Relaxed point defects in Ga2SSe (Pnma)

Each is one defect in a periodic cell, named by the atoms that it adds and removes. Nearby atoms may have rearranged, and its site needn't be the most stable one. Unless it was free, the lattice is the bulk crystal's, which may come from another functional.

Se in place of one Ga atom (Ga31S16Se17, charge -1), loosely relaxed in r2SCAN+rVV10:
64
Lattice="0 7.3321 -6.3454 0 -7.3321 -6.3454 -15.9543 0 0" pbc="T T T"
Se -12.464 0.476 -11.814
S -14.173 -2.704 -10.088
Se -9.64 -2.744 -10.084
Se -9.5 0.866 -10.063
Ga -5.202 -2.748 -10.033
Ga -2.77 -2.749 -9.987
Ga -5.189 0.913 -10.022
Ga -2.749 0.913 -9.976
S -14.7 0.925 -9.702
Ga -10.888 2.657 -9.061
Ga -10.907 -0.9 -9.024
Se -6.407 -0.917 -8.952
Ga -13.365 -0.777 -9.001
Ga -13.364 2.609 -9.023
Se -6.402 2.747 -8.954
S -1.736 -0.931 -8.941
S -1.743 2.765 -8.942
S -9.426 6.182 -7.069
S -9.604 -4.59 -7.011
Se -14.601 -4.519 -6.957
S -9.747 2.646 -6.987
Ga -2.75 -4.58 -6.852
S -9.805 -0.995 -6.922
Ga -2.775 6.426 -6.852
Ga -5.191 -4.58 -6.822
Se -14.408 -0.942 -6.766
Ga -5.196 -0.917 -6.815
Ga -2.76 -0.919 -6.845
Se -14.402 2.825 -6.801
Ga -5.195 2.751 -6.817
Ga -2.76 2.758 -6.847
Ga -5.207 6.41 -6.822
Se -14.094 6.666 -6.796
Ga -10.212 -6.596 -6.062
Ga -10.853 -2.867 -5.921
Ga -10.81 0.862 -5.904
Ga -10.707 4.526 -5.941
S -6.229 -6.415 -5.778
Se -1.561 -6.419 -5.776
Ga -13.305 -2.897 -5.823
S -6.236 -2.752 -5.785
Se -1.562 -2.746 -5.762
Ga -13.238 0.928 -5.793
S -6.239 0.919 -5.789
Se -1.557 0.921 -5.777
Ga -13.127 4.608 -5.804
S -6.242 4.58 -5.78
Se -1.558 4.601 -5.78
Se -9.604 -2.873 -3.807
Se -9.539 0.922 -3.796
Ga -5.204 -2.751 -3.689
S -14.196 0.909 -3.678
Ga -5.196 0.916 -3.699
S -14.195 -2.733 -3.626
Ga -2.776 -2.743 -3.638
Ga -2.765 0.92 -3.646
Ga -10.645 -0.967 -2.731
Ga -13.074 -0.888 -2.712
Ga -10.823 2.709 -2.68
Se -6.402 -0.912 -2.622
S -1.734 -0.912 -2.598
Se -6.399 2.746 -2.617
S -1.737 2.749 -2.612
Ga -13.275 2.787 -2.568

Se in place of one Ga atom (Ga31S16Se17, charge -3), loosely relaxed in r2SCAN+rVV10:
64
Lattice="0 7.3321 -6.3454 0 -7.3321 -6.3454 -15.9543 0 0" pbc="T T T"
Se -12.406 0.464 -11.92
Se -9.709 -2.741 -10.078
S -14.094 -2.65 -10.135
Ga -5.189 -2.762 -10.014
Ga -2.765 -2.763 -9.978
Ga -5.161 0.92 -10.003
Ga -2.719 0.918 -9.976
Se -9.281 0.901 -9.917
S -14.753 0.948 -9.74
Ga -13.292 -0.676 -9.168
Ga -13.372 2.588 -9.058
Ga -10.84 -0.805 -9.018
Ga -10.885 2.586 -9.043
Se -6.372 -0.922 -8.934
S -1.728 -0.937 -8.937
Se -6.378 2.76 -8.937
S -1.719 2.767 -8.937
Se -14.854 6.184 -7.15
Se -14.641 -4.549 -7.029
S -9.381 6.237 -7.014
S -9.553 -4.593 -6.949
Se -14.34 -0.955 -6.862
S -9.763 -0.99 -6.884
S -9.778 2.67 -6.927
Ga -5.161 -4.579 -6.818
Ga -2.717 -4.589 -6.845
Ga -5.164 -0.922 -6.797
Ga -2.725 -0.923 -6.834
Ga -5.166 2.747 -6.802
Ga -2.727 2.749 -6.837
Se -14.273 2.826 -6.786
Ga -5.165 6.406 -6.812
Ga -2.723 6.415 -6.842
Ga -10.774 4.613 -5.979
Ga -13.282 -2.947 -5.939
Ga -10.838 -2.878 -5.928
Ga -10.805 0.848 -5.86
Ga -13.181 4.997 -5.917
Ga -10.194 -6.568 -5.838
S -6.188 -6.417 -5.766
Se -1.517 -6.42 -5.767
S -6.219 -2.756 -5.775
Se -1.517 -2.753 -5.767
Ga -13.217 0.901 -5.831
S -6.237 0.915 -5.79
Se -1.513 0.915 -5.778
S -6.215 4.578 -5.77
Se -1.539 4.576 -5.75
S -14.134 -2.805 -3.787
Se -9.725 -2.811 -3.73
Ga -5.176 -2.75 -3.683
S -14.194 0.923 -3.73
Se -9.619 0.876 -3.702
Ga -5.198 0.924 -3.7
Ga -2.771 0.925 -3.67
Ga -2.749 -2.747 -3.65
Ga -13.308 -0.931 -2.578
Se -6.38 -0.916 -2.61
S -1.753 -0.899 -2.621
Ga -10.833 2.708 -2.588
Se -6.406 2.743 -2.599
S -1.73 2.736 -2.615
Ga -13.284 2.784 -2.605
Ga -10.833 -0.942 -2.537

Se in place of one Ga atom (Ga31S16Se17, charge -5), loosely relaxed in r2SCAN+rVV10:
64
Lattice="0 7.3321 -6.3454 0 -7.3321 -6.3454 -15.9543 0 0" pbc="T T T"
Ga -5.236 0.91 -10.252
S -14.047 -2.705 -10.135
Se -9.663 -2.728 -10.121
Ga -5.2 -2.72 -10.098
S -14.441 0.923 -10.013
Se -9.267 0.922 -9.976
Ga -2.781 -2.701 -9.95
Ga -13.09 -0.804 -9.119
Ga -10.629 -0.755 -9.07
Ga -10.628 2.601 -9.072
Ga -13.089 2.651 -9.121
Se -6.435 -0.951 -8.982
Se -6.435 2.771 -8.982
S -1.695 -0.976 -8.879
S -1.697 2.798 -8.878
Ga -3.279 0.91 -8.838
S -9.223 -4.248 -7.075
S -9.225 6.094 -7.077
Se -14.672 -4.403 -7.038
Se -14.673 6.25 -7.038
Ga -5.226 -4.585 -6.86
Se -14.288 -0.911 -6.921
S -9.767 -0.867 -6.875
Ga -5.128 -0.884 -6.918
S -9.769 2.714 -6.875
Ga -5.128 2.699 -6.919
Se -14.287 2.756 -6.921
Ga -5.227 6.407 -6.859
Ga -2.782 -4.652 -6.795
Ga -2.719 -0.973 -6.794
Ga -2.719 2.792 -6.792
Ga -2.783 6.47 -6.792
Se -11.597 -6.408 -6.189
S -6.387 -6.421 -5.979
Ga -10.633 -2.892 -5.995
Ga -10.633 4.74 -5.993
Ga -13.819 -6.409 -5.929
Ga -13.083 -2.863 -5.936
Ga -13.083 4.71 -5.937
Se -1.631 -6.422 -5.752
S -6.24 -2.754 -5.822
Ga -13.143 0.922 -5.798
Ga -10.749 0.923 -5.83
S -6.194 0.908 -5.838
S -6.24 4.576 -5.824
Se -1.541 -2.827 -5.702
Se -1.53 0.91 -5.717
Se -1.539 4.646 -5.701
S -14.048 -2.779 -3.789
Se -9.664 -2.757 -3.777
Ga -5.199 -2.791 -3.749
S -14.113 0.925 -3.674
Se -9.609 0.922 -3.669
Ga -5.188 0.914 -3.746
Ga -2.78 -2.808 -3.604
Ga -2.778 0.91 -3.629
Se -6.372 -0.929 -2.697
Se -6.373 2.754 -2.695
Ga -13.094 -0.925 -2.586
S -1.801 -0.93 -2.592
Ga -13.089 2.774 -2.586
S -1.801 2.751 -2.596
Ga -10.665 -0.904 -2.404
Ga -10.66 2.751 -2.405

Se in place of one Ga atom (Ga31S16Se17, charge -2, atomic moments summing to 0.6 μB), loosely relaxed in r2SCAN+rVV10:
64
Lattice="0 7.3321 -6.3454 0 -7.3321 -6.3454 -15.9543 0 0" pbc="T T T"
Se -12.448 0.649 -11.816
S -14.132 -2.707 -10.107
Se -9.683 -2.744 -10.086
Ga -5.184 -2.754 -10.032
Ga -2.754 -2.757 -9.991
Se -9.361 0.877 -9.976
Ga -5.176 0.909 -10.015
Ga -2.733 0.915 -9.973
S -14.735 0.91 -9.708
Ga -13.336 -0.755 -9.071
Ga -13.351 2.566 -9.058
Ga -10.877 -0.844 -9.031
Ga -10.871 2.606 -9.048
Se -6.387 2.749 -8.952
Se -6.383 -0.928 -8.94
S -1.725 -0.936 -8.945
S -1.731 2.766 -8.938
S -9.541 -4.562 -6.991
Se -14.668 -4.491 -7.018
S -9.443 6.239 -7.033
S -9.795 -0.98 -6.904
S -9.763 2.68 -6.946
Ga -2.752 6.418 -6.859
Se -14.431 6.468 -6.944
Ga -5.177 -4.578 -6.826
Ga -2.734 -4.582 -6.849
Se -14.363 -0.949 -6.804
Ga -5.179 -0.923 -6.802
Ga -2.74 -0.921 -6.846
Se -14.363 2.799 -6.812
Ga -5.181 2.75 -6.813
Ga -2.741 2.753 -6.84
Ga -5.191 6.407 -6.816
Ga -10.759 4.589 -5.956
Ga -10.217 -6.532 -5.94
Ga -13.291 -2.941 -5.884
Ga -10.839 -2.875 -5.934
Ga -10.802 0.872 -5.881
Ga -13.182 4.715 -5.872
S -6.208 -6.413 -5.775
Se -1.551 -6.424 -5.774
S -6.229 -2.758 -5.779
Se -1.543 -2.746 -5.762
Ga -13.22 0.917 -5.804
S -6.233 0.917 -5.789
Se -1.532 0.914 -5.779
S -6.23 4.576 -5.775
Se -1.54 4.593 -5.778
Se -9.665 -2.846 -3.769
S -14.168 -2.803 -3.713
Ga -5.191 -2.749 -3.685
S -14.198 0.899 -3.708
Se -9.582 0.897 -3.745
Ga -5.19 0.911 -3.7
Ga -2.758 0.916 -3.656
Ga -2.764 -2.745 -3.641
Ga -10.752 -0.961 -2.648
Ga -13.199 -0.942 -2.648
Se -6.394 -0.915 -2.614
S -1.726 -0.913 -2.611
Ga -10.824 2.709 -2.622
Se -6.392 2.743 -2.62
S -1.731 2.74 -2.614
Ga -13.281 2.758 -2.575

S in place of one Ga atom (Ga31S17Se16, charge +1), loosely relaxed in r2SCAN+rVV10:
64
Lattice="0 7.3321 -6.3454 0 -7.3321 -6.3454 -15.9543 0 0" pbc="T T T"
S -14.344 -2.707 -10.084
Se -9.509 -2.73 -10.05
Ga -5.201 -2.751 -10.025
Ga -2.758 -2.745 -9.978
S -14.29 0.916 -10.044
Se -9.619 0.918 -9.988
Ga -5.195 0.917 -10.023
Ga -2.754 0.917 -9.985
Ga -13.296 -0.843 -9.067
Ga -13.298 2.678 -9.068
Ga -10.863 -0.985 -8.979
Ga -10.865 2.82 -8.979
Se -6.399 -0.915 -8.946
S -1.723 -0.917 -8.946
Se -6.398 2.749 -8.946
S -1.723 2.75 -8.947
S -9.772 -4.525 -6.951
S -9.772 6.358 -6.951
Se -14.195 -4.717 -6.867
Ga -2.774 -4.593 -6.852
Se -14.442 -0.997 -6.883
S -9.752 -0.906 -6.913
Ga -2.757 -0.923 -6.854
S -9.752 2.739 -6.914
Se -14.441 2.832 -6.883
Ga -2.758 2.756 -6.855
Ga -2.773 6.427 -6.852
Se -14.195 6.552 -6.867
S -12.714 -6.416 -6.777
Ga -5.209 -4.583 -6.81
Ga -5.195 -0.915 -6.807
Ga -5.196 2.749 -6.807
Ga -5.208 6.416 -6.809
Ga -10.362 -6.416 -5.861
Ga -13.271 0.917 -5.854
Ga -10.818 0.917 -5.887
S -6.249 -6.416 -5.77
Se -1.554 -6.415 -5.781
Se -1.558 -2.767 -5.782
Ga -10.735 -2.694 -5.801
S -6.239 -2.747 -5.773
S -6.233 0.917 -5.771
Se -1.565 0.917 -5.776
Ga -10.735 4.528 -5.801
S -6.24 4.581 -5.774
Se -1.559 4.6 -5.782
Ga -13.159 -2.703 -5.726
Ga -13.16 4.538 -5.725
Se -9.581 0.918 -3.753
S -14.344 -2.791 -3.74
Se -9.509 -2.769 -3.704
Ga -5.2 -2.747 -3.68
S -14.287 0.917 -3.746
Ga -5.199 0.917 -3.676
Ga -2.758 -2.753 -3.633
Ga -2.757 0.917 -3.632
Ga -13.234 -0.974 -2.84
Ga -13.235 2.808 -2.84
Ga -10.793 -0.929 -2.741
Ga -10.794 2.763 -2.741
Se -6.409 -0.914 -2.603
S -1.719 -0.918 -2.594
Se -6.409 2.748 -2.604
S -1.72 2.752 -2.594

S in place of one Ga atom (Ga31S17Se16, charge -1), loosely relaxed in r2SCAN+rVV10:
64
Lattice="0 7.3321 -6.3454 0 -7.3321 -6.3454 -15.9543 0 0" pbc="T T T"
Se -9.597 -2.655 -10.152
S -14.263 -2.751 -10.045
Ga -5.209 -2.752 -10.019
Ga -2.78 -2.76 -9.966
S -14.432 0.891 -9.989
Ga -5.193 0.918 -10.014
Ga -2.751 0.915 -9.976
Se -9.538 0.999 -10.043
Ga -13.301 -0.821 -9.098
Ga -13.33 2.624 -9.08
Ga -10.849 -0.858 -9.047
Ga -10.883 2.799 -9.016
Se -6.409 -0.915 -8.946
S -1.736 -0.929 -8.939
Se -6.412 2.747 -8.943
S -1.729 2.753 -8.941
Se -14.818 6.135 -7.097
S -9.467 -4.358 -7.028
S -9.711 -0.804 -6.969
Se -14.358 -1.089 -6.872
Se -14.389 2.664 -6.856
S -9.857 2.842 -6.899
S -9.662 6.447 -6.932
Se -13.998 -4.892 -6.777
Ga -5.216 -4.584 -6.814
Ga -2.782 -4.604 -6.849
Ga -5.202 -0.917 -6.809
Ga -2.764 -0.931 -6.849
Ga -5.2 2.743 -6.809
Ga -2.764 2.734 -6.849
Ga -5.193 6.412 -6.807
Ga -2.754 6.408 -6.846
S -12.465 -6.497 -6.498
Ga -10.313 -6.188 -5.967
Ga -10.631 -2.656 -5.88
Ga -10.812 0.956 -5.877
Ga -13.38 4.688 -5.887
Ga -10.911 4.712 -5.888
S -6.237 -6.42 -5.766
Se -1.559 -6.418 -5.773
Ga -13.044 -2.812 -5.777
Se -1.568 -2.776 -5.781
S -6.245 -2.748 -5.773
Ga -13.233 0.827 -5.814
S -6.253 0.914 -5.781
Se -1.562 0.9 -5.774
S -6.234 4.578 -5.774
Se -1.586 4.562 -5.751
S -14.219 -2.819 -3.81
Ga -5.208 -2.756 -3.678
Se -9.566 -2.708 -3.685
S -14.205 0.909 -3.705
Se -9.6 0.922 -3.732
Ga -5.213 0.919 -3.691
Ga -2.773 -2.763 -3.639
Ga -2.782 0.918 -3.648
Ga -13.151 2.767 -2.749
Ga -10.718 2.822 -2.689
Ga -13.322 -0.99 -2.588
Ga -10.866 -0.882 -2.616
Se -6.401 -0.916 -2.601
S -1.764 -0.915 -2.618
Se -6.419 2.746 -2.612
S -1.738 2.737 -2.592

S in place of one Ga atom (Ga31S17Se16, charge -3), loosely relaxed in r2SCAN+rVV10:
64
Lattice="0 7.3321 -6.3454 0 -7.3321 -6.3454 -15.9543 0 0" pbc="T T T"
S -14.052 -2.739 -10.135
Se -9.579 -2.738 -10.08
S -14.241 0.892 -10.118
Se -9.364 0.93 -10.083
Ga -5.263 -2.747 -10.026
Ga -2.836 -2.745 -9.992
Ga -5.304 0.927 -10.019
Ga -2.856 0.921 -9.979
Ga -13.031 -0.878 -9.106
Ga -13.014 2.663 -9.106
Se -6.483 -0.924 -8.953
S -1.787 -0.91 -8.961
Ga -10.578 -0.78 -9.029
Ga -10.557 2.667 -9.043
Se -6.494 2.772 -8.954
S -1.782 2.751 -8.963
Ga -10.62 -4.541 -8.725
Se -14.6 -4.472 -7.009
S -9.18 -4.278 -7.02
S -9.154 6.019 -7.016
Se -14.643 6.215 -6.996
Ga -2.842 -4.571 -6.87
Se -14.27 -0.954 -6.936
S -9.696 -0.88 -6.851
Ga -2.821 -0.908 -6.862
Se -14.27 2.716 -6.937
Ga -2.823 2.743 -6.867
Ga -2.839 6.411 -6.869
Ga -5.284 -4.576 -6.835
Ga -5.261 -0.914 -6.83
S -9.708 2.662 -6.832
Ga -5.262 2.751 -6.836
Ga -5.28 6.418 -6.838
S -11.524 -6.434 -6.492
Ga -13.632 -6.479 -6.03
Ga -13.018 -2.877 -5.936
Ga -10.537 -2.886 -5.905
Ga -13.049 4.638 -5.92
Ga -10.569 4.66 -5.944
S -6.287 -6.413 -5.789
Se -1.65 -6.412 -5.78
S -6.283 -2.737 -5.781
Se -1.622 -2.744 -5.783
Ga -13.119 0.881 -5.803
Ga -10.716 0.879 -5.783
S -6.291 0.919 -5.796
Se -1.58 0.919 -5.802
S -6.273 4.578 -5.78
Se -1.627 4.577 -5.784
S -14.065 -2.82 -3.81
Se -9.686 -2.65 -3.678
Ga -5.269 -2.741 -3.684
S -14.11 0.907 -3.688
Ga -5.24 0.92 -3.716
Ga -2.813 0.92 -3.674
Ga -2.838 -2.75 -3.648
Se -9.633 0.9 -3.585
Ga -13.128 -1.005 -2.638
Se -6.461 -0.895 -2.641
S -1.793 -0.915 -2.619
Se -6.458 2.739 -2.641
Ga -13.056 2.759 -2.61
S -1.793 2.753 -2.618
Ga -10.82 -0.603 -2.003

S in place of one Ga atom (Ga31S17Se16, charge -5), loosely relaxed in r2SCAN+rVV10:
64
Lattice="0 7.3321 -6.3454 0 -7.3321 -6.3454 -15.9543 0 0" pbc="T T T"
Ga -5.241 0.905 -10.26
S -14.089 -2.688 -10.161
Se -9.683 -2.808 -10.052
Ga -5.211 -2.722 -10.087
S -14.245 0.928 -10.135
Se -9.424 0.917 -10.11
Ga -2.785 -2.703 -9.938
Ga -13.048 -0.843 -9.115
Ga -13.053 2.702 -9.117
Se -6.454 -0.949 -8.986
Ga -10.599 -0.809 -9.049
Ga -10.606 2.637 -9.05
Se -6.448 2.765 -8.985
S -1.681 -0.986 -8.868
Ga -3.259 0.907 -8.865
S -1.678 2.807 -8.873
Ga -10.765 -4.71 -8.55
Se -14.661 -4.398 -7.027
S -9.206 -4.201 -7.025
S -9.213 6.072 -7.022
Se -14.64 6.275 -7.026
Ga -5.238 -4.595 -6.854
Se -14.293 -0.904 -6.943
Ga -5.135 -0.882 -6.929
S -9.746 2.7 -6.855
Ga -5.139 2.707 -6.921
Se -14.287 2.763 -6.941
Ga -5.238 6.413 -6.855
Ga -2.789 -4.663 -6.782
Ga -2.723 -0.969 -6.793
S -9.753 -0.841 -6.845
Ga -2.725 2.78 -6.799
Ga -2.788 6.472 -6.777
S -11.576 -6.401 -6.584
Ga -13.663 -6.388 -6.063
S -6.412 -6.423 -5.981
Ga -13.074 -2.837 -5.939
Ga -10.604 -2.846 -5.939
Ga -13.063 4.7 -5.944
Ga -10.593 4.703 -5.93
S -6.236 -2.751 -5.82
Ga -13.152 0.928 -5.803
Ga -10.754 0.934 -5.791
S -6.191 0.908 -5.839
S -6.242 4.572 -5.821
Se -1.616 -6.425 -5.743
Se -1.557 -2.826 -5.698
Se -1.536 0.91 -5.709
Se -1.554 4.637 -5.696
S -14.086 -2.778 -3.81
Ga -5.208 -2.792 -3.742
Se -9.651 -2.714 -3.723
S -14.142 0.923 -3.691
Ga -5.192 0.913 -3.741
Ga -2.785 -2.81 -3.591
Se -9.653 0.924 -3.607
Ga -2.78 0.908 -3.617
Se -6.381 -0.929 -2.694
Se -6.384 2.75 -2.69
Ga -13.115 -0.95 -2.627
S -1.804 -0.931 -2.581
S -1.803 2.749 -2.585
Ga -13.143 2.816 -2.635
Ga -10.711 -0.863 -2.291

S in place of one Ga atom (Ga31S17Se16, charge -2, atomic moments summing to 0.6 μB), relaxed in r2SCAN+rVV10:
64
Lattice="0 7.3321 -6.3454 0 -7.3321 -6.3454 -15.9543 0 0" pbc="T T T"
S -11.512 0.424 -12.089
Se -9.541 0.941 -10.175
S -14.056 -2.731 -10.078
Se -9.618 -2.71 -10.135
Ga -5.242 -2.749 -10.056
Ga -5.249 0.923 -10.057
Ga -2.809 -2.745 -10.008
Ga -2.81 0.924 -10.004
S -14.449 0.941 -9.904
Se -6.45 -0.913 -8.985
S -1.765 -0.912 -8.975
Ga -13.136 -0.834 -9.03
Ga -10.696 -0.818 -9.039
Ga -13.155 2.719 -9.014
Ga -10.705 2.69 -9.033
Se -6.454 2.755 -8.984
S -1.761 2.759 -8.979
S -9.21 6.106 -7.086
S -9.396 -4.43 -6.999
Ga -5.257 -4.576 -6.85
Ga -2.816 -4.568 -6.888
Se -14.47 -4.505 -6.917
Se -14.334 -0.927 -6.856
S -9.692 -0.877 -6.916
Ga -5.24 -0.91 -6.851
Ga -2.798 -0.911 -6.879
S -9.701 2.689 -6.929
Ga -5.239 2.75 -6.852
Ga -2.799 2.749 -6.884
Se -14.336 2.767 -6.85
Se -14.55 6.329 -6.949
Ga -2.819 6.412 -6.885
Ga -5.259 6.415 -6.849
Ga -10.621 -2.848 -6.005
Ga -10.617 4.717 -6.018
Ga -10.715 0.911 -5.872
Ga -13.06 4.669 -5.875
S -6.271 -6.412 -5.808
Se -1.621 -6.409 -5.808
Ga -13.063 -2.78 -5.844
S -6.272 -2.737 -5.811
Se -1.596 -2.746 -5.802
Ga -13.134 0.921 -5.795
S -6.269 0.921 -5.813
Se -1.575 0.921 -5.814
S -6.265 4.574 -5.803
Se -1.604 4.585 -5.801
Ga -13.626 -6.433 -5.71
Se -9.602 -2.767 -3.795
S -14.07 -2.719 -3.718
Ga -5.245 -2.748 -3.719
Ga -2.812 -2.747 -3.67
S -14.107 0.927 -3.669
Se -9.543 0.925 -3.731
Ga -5.222 0.929 -3.726
Ga -2.792 0.927 -3.681
Se -6.425 -0.902 -2.66
Se -6.443 2.749 -2.65
Ga -13.042 -0.887 -2.574
S -1.776 -0.913 -2.633
Ga -13.052 2.754 -2.615
S -1.761 2.757 -2.631
Ga -10.578 -0.924 -2.489
Ga -10.613 2.766 -2.513

S in place of one Se atom (Ga32S17Se15, charge -2), loosely relaxed in r2SCAN+rVV10:
64
Lattice="0 7.3321 -6.3454 0 -7.3321 -6.3454 -15.9543 0 0" pbc="T T T"
S -9.339 0.701 -10.292
Se -9.524 -2.809 -10.06
S -14.155 -2.668 -10.072
S -14.181 1.056 -10.098
Ga -5.234 -2.757 -10.034
Ga -2.791 -2.754 -9.99
Ga -5.23 0.905 -10.039
Ga -2.786 0.914 -9.994
Ga -10.639 -0.793 -9.073
Ga -13.062 -0.727 -9.129
Se -6.432 -0.924 -8.952
S -1.754 -0.92 -8.955
Se -6.423 2.739 -8.958
S -1.752 2.746 -8.95
Ga -13.149 3.132 -9.03
Ga -10.818 2.182 -8.811
Se -14.288 -0.832 -7.011
S -9.765 6.327 -6.968
Se -14.33 -4.561 -6.925
S -9.723 -4.617 -6.905
Ga -2.778 -4.589 -6.865
S -9.721 -0.953 -6.903
Ga -2.781 -0.925 -6.857
Se -14.463 2.794 -6.863
Ga -2.786 6.414 -6.85
Se -14.308 6.453 -6.906
Ga -5.215 -4.588 -6.831
Ga -5.219 -0.926 -6.821
S -9.514 2.722 -6.794
Ga -5.218 2.745 -6.817
Ga -2.776 2.743 -6.847
Ga -5.225 6.41 -6.825
Ga -10.692 0.928 -5.89
Ga -13.133 1.014 -5.892
Ga -10.709 4.48 -5.881
Ga -10.663 -6.493 -5.823
Ga -13.113 -6.37 -5.785
S -6.25 -6.416 -5.793
Se -1.57 -6.417 -5.783
Ga -10.764 -2.804 -5.813
S -6.248 -2.76 -5.785
Se -1.573 -2.759 -5.793
Ga -13.222 -2.671 -5.814
S -6.252 0.909 -5.784
Se -1.574 0.903 -5.777
Ga -13.161 4.565 -5.838
S -6.257 4.58 -5.786
Se -1.574 4.581 -5.777
S -14.536 -2.492 -3.914
S -14.183 1.016 -3.765
Se -9.607 -3.001 -3.693
Ga -5.218 -2.761 -3.689
Se -9.568 0.78 -3.69
Ga -5.232 0.906 -3.684
Ga -2.774 -2.751 -3.649
Ga -2.789 0.911 -3.641
Ga -13.242 -0.923 -2.796
Ga -10.813 -1.143 -2.71
Ga -10.712 2.686 -2.67
Ga -13.138 2.814 -2.723
Se -6.437 -0.933 -2.616
S -1.75 -0.919 -2.598
Se -6.439 2.74 -2.615
S -1.747 2.745 -2.614

One interstitial Ga atom (Ga65S32Se32, charge +3), relaxed in r2SCAN+rVV10:
129
Lattice="0 7.3321 -12.6908 0 -7.3321 -12.6908 -15.9543 0 0" pbc="T T T"
S -14.275 0.907 -22.766
Se -9.69 0.933 -22.788
Ga -5.078 0.868 -22.683
Ga -2.655 0.9 -22.666
Ga -13.238 -0.92 -21.739
Ga -10.788 -0.998 -21.643
Se -6.379 -0.9 -21.645
S -1.667 -0.933 -21.63
Se -14.395 -0.923 -19.594
S -9.731 -0.925 -19.59
Ga -2.736 -0.919 -19.554
Se -14.435 2.748 -19.579
S -9.745 2.746 -19.612
Ga -5.175 -0.916 -19.496
Ga -2.715 2.744 -19.547
Ga -5.161 2.746 -19.422
Ga -10.762 -2.769 -18.557
Ga -10.776 0.911 -18.559
Ga -13.199 -2.762 -18.515
S -6.216 -2.744 -18.464
Se -1.543 -2.744 -18.466
Ga -13.214 0.918 -18.514
S -6.226 0.916 -18.463
Se -1.545 0.911 -18.461
S -14.237 -2.753 -16.425
Se -9.548 -2.747 -16.424
Ga -5.174 -2.74 -16.38
S -14.249 0.911 -16.428
Se -9.564 0.909 -16.429
Ga -5.185 0.93 -16.372
S -14.247 4.577 -16.429
Se -9.57 4.574 -16.431
Ga -5.189 4.586 -16.364
Ga -2.734 -2.753 -16.331
Ga -2.747 0.924 -16.323
Ga -2.747 4.586 -16.317
Ga -13.219 -4.58 -15.391
Ga -10.761 -4.584 -15.405
Ga -13.21 -0.914 -15.395
Ga -10.771 -0.917 -15.354
Ga -13.214 2.743 -15.397
Ga -10.774 2.738 -15.351
Se -6.367 -4.58 -15.284
S -1.663 -4.581 -15.32
Se -6.39 -0.911 -15.301
S -1.721 -0.915 -15.29
Se -6.395 2.754 -15.295
S -1.716 2.753 -15.29
Se -14.441 -4.58 -13.268
Se -14.44 -0.896 -13.27
Se -14.41 2.743 -13.259
S -9.736 2.743 -13.257
Se -14.43 6.39 -13.267
S -9.751 6.417 -13.252
S -9.816 -4.584 -13.199
Ga -5.051 -4.586 -13.236
Ga -2.637 -4.587 -13.223
S -9.742 -0.928 -13.249
Ga -5.186 -0.86 -13.189
Ga -2.731 -0.921 -13.2
Ga -5.192 2.762 -13.161
Ga -2.753 2.764 -13.203
Ga -5.174 6.343 -13.196
Ga -2.723 6.402 -13.204
Ga -10.88 -6.476 -12.251
Ga -13.3 -6.429 -12.183
Ga -13.297 -2.731 -12.179
Ga -10.877 -2.688 -12.24
Ga -13.217 0.914 -12.175
Ga -10.777 0.92 -12.219
Ga -13.215 4.569 -12.181
Ga -10.777 4.566 -12.223
S -6.107 -6.377 -12.115
Se -1.507 -6.438 -12.13
S -6.118 -2.804 -12.108
Se -1.51 -2.736 -12.125
S -6.219 0.925 -12.116
Se -1.57 0.921 -12.122
S -6.239 4.581 -12.112
Se -1.541 4.578 -12.111
Ga -7.926 -4.605 -11.265
Se -9.684 -2.755 -10.088
S -14.283 -2.731 -10.074
S -14.265 0.921 -10.089
Se -9.554 0.916 -10.088
S -14.236 4.579 -10.085
Se -9.57 4.568 -10.082
Ga -5.085 -2.702 -9.99
Ga -2.659 -2.736 -9.972
Ga -5.176 0.931 -10.023
Ga -2.738 0.927 -9.969
Ga -5.178 4.582 -10.026
Ga -2.737 4.583 -9.972
Ga -13.294 -4.574 -9.036
Se -6.285 -4.583 -8.979
Ga -13.247 -0.9 -9.042
Se -6.371 -0.92 -8.953
Ga -10.801 -0.833 -8.953
Ga -13.21 2.737 -9.05
Ga -10.769 2.732 -8.993
Ga -10.869 -4.575 -8.947
S -1.671 -4.583 -8.938
S -1.676 -0.897 -8.94
Se -6.384 2.757 -8.944
S -1.7 2.755 -8.944
Se -14.416 -0.915 -6.899
S -9.724 -0.918 -6.902
Ga -2.734 -0.904 -6.859
Se -14.401 2.75 -6.911
S -9.723 2.743 -6.907
Ga -2.737 2.755 -6.856
Ga -5.172 -0.909 -6.804
Ga -5.175 2.754 -6.806
Ga -10.777 -2.748 -5.873
Ga -10.767 0.917 -5.879
Ga -13.217 -2.751 -5.827
S -6.214 -2.746 -5.774
Se -1.558 -2.746 -5.772
Ga -13.206 0.919 -5.832
S -6.211 0.918 -5.771
Se -1.542 0.921 -5.774
S -14.228 0.919 -3.734
Se -9.562 0.904 -3.737
Ga -5.171 0.91 -3.687
Ga -2.73 0.918 -3.636
Ga -13.213 -0.928 -2.708
Ga -10.774 -0.931 -2.667
Se -6.401 -0.909 -2.609
S -1.702 -0.916 -2.602
